Relaxed surfaces of GdPdSi3 (I4mm)

Miller indices refer to the conventional cell with roughly a = 4.2 Å, c = 9.7 Å. A slab's termination, or an adsorbate's site, needn't be the most stable one. Unless it was free, the lattice is the bulk crystal's, which may come from another functional.

A (100) slab (5 Gd, 5 Pd and 15 Si atoms, net moment 35.6 μB), relaxed in r2SCAN+rVV10:
25
Lattice="4.2489 0 0 0 9.5541 0 0 0 23.8777" pbc="T T F"
Si 2.124 2.461 7.61
Si 0 3.741 7.641
Pd 0 6.139 7.806
Si 2.124 7.279 7.84
Gd 0 0.057 7.974
Si 0 2.534 9.811
Gd 2.124 4.757 9.84
Si 0 7.296 9.808
Pd 2.124 1.434 9.87
Si 2.124 8.634 9.861
Gd 0 0.056 11.939
Si 2.124 2.579 11.939
Si 0 3.849 11.939
Pd 0 6.216 11.939
Si 2.124 7.316 11.939
Pd 2.124 1.434 14.008
Gd 2.124 4.757 14.038
Si 2.124 8.634 14.016
Si 0 2.534 14.067
Si 0 7.296 14.07
Gd 0 0.057 15.904
Si 2.124 7.279 16.038
Pd 0 6.139 16.071
Si 0 3.741 16.236
Si 2.124 2.461 16.268

A (112) slab (5 Gd, 5 Pd and 15 Si atoms, net moment 35.4 μB), relaxed in r2SCAN+rVV10 with the first 7 atoms held:
25
Lattice="5.6433 0 0 0 6.0088 0 0 0 26.8082" pbc="T T F"
Pd 3.629 3.004 11.489
Si 0.034 0 12.776
Gd 0.85 3.004 13.289
Si 3.78 1.502 13.358
Si 3.78 4.507 13.358
Pd 2.03 0 14.032
Si 4.078 3.004 15.32
Si 3.02 0 7.756
Si 1.277 1.598 8.178
Si 1.277 4.411 8.178
Gd 4.043 3.004 8.395
Pd 5.153 0 8.863
Si 1.628 3.004 10.197
Gd 2.389 0 10.783
Si 5.361 1.466 10.782
Si 5.361 4.543 10.782
Gd 4.888 0 15.871
Si 2.111 1.359 16.013
Si 2.111 4.649 16.013
Pd 0.469 3.004 16.486
Si 2.363 0 18.178
Gd 3.387 3.004 18.193
Si 0.586 1.779 18.651
Si 0.586 4.229 18.651
Pd 4.634 0 18.785

A (101) slab (6 Gd, 6 Pd and 18 Si atoms, net moment 42.8 μB), relaxed in r2SCAN+rVV10 with the first 12 atoms held:
30
Lattice="4.2489 0 0 0 10.4563 0 0 0 27.0268" pbc="T T F"
Gd 2.124 3.507 11.572
Gd 0 8.735 11.572
Si 2.124 0.579 12.595
Si 0 5.807 12.595
Si 0 1.763 13.122
Si 2.124 6.991 13.122
Pd 0 3.918 14.08
Pd 2.124 9.146 14.08
Si 2.124 4.944 14.536
Si 0 10.172 14.536
Gd 2.124 1.78 15.455
Gd 0 7.008 15.455
Gd 0 0.012 8.142
Si 2.124 2.293 8.63
Si 0 7.532 8.671
Si 0 3.376 9.233
Si 2.124 8.698 9.198
Pd 0 5.601 10.186
Pd 2.124 0.393 10.261
Si 2.124 6.634 10.514
Si 0 1.402 10.729
Si 2.124 9.353 16.431
Si 0 4.211 16.499
Si 0 0.154 16.959
Si 2.124 5.402 17.112
Pd 0 2.297 17.879
Pd 2.124 7.602 17.923
Si 2.124 3.348 18.249
Si 0 8.603 18.329
Gd 2.124 0.3 18.908

A (110) slab (4 Gd, 4 Pd and 12 Si atoms, net moment 28.3 μB), relaxed in r2SCAN+rVV10 with the first 10 atoms held:
20
Lattice="5.6433 0 0 -2.4443 5.0865 0 0 0 25.8954" pbc="T T F"
Si 4.832 0.51 10.694
Gd 1.604 2.54 10.694
Pd -1.259 4.341 10.694
Si -1.108 2.472 12.197
Si 0.491 5.015 12.197
Pd 2.785 1.798 13.699
Si 0.789 3.053 13.699
Gd -2.44 5.083 13.699
Si -1.108 2.472 15.201
Si 0.491 5.015 15.201
Si 0.758 3.072 7.523
Pd 2.697 1.853 7.913
Gd 5.584 0.037 7.962
Si -1.029 2.587 9.028
Si 0.422 4.894 9.028
Gd 1.524 2.591 16.606
Si 4.93 0.449 16.684
Pd -1.211 4.311 16.712
Si 2.998 0.27 18
Si 4.254 2.268 18
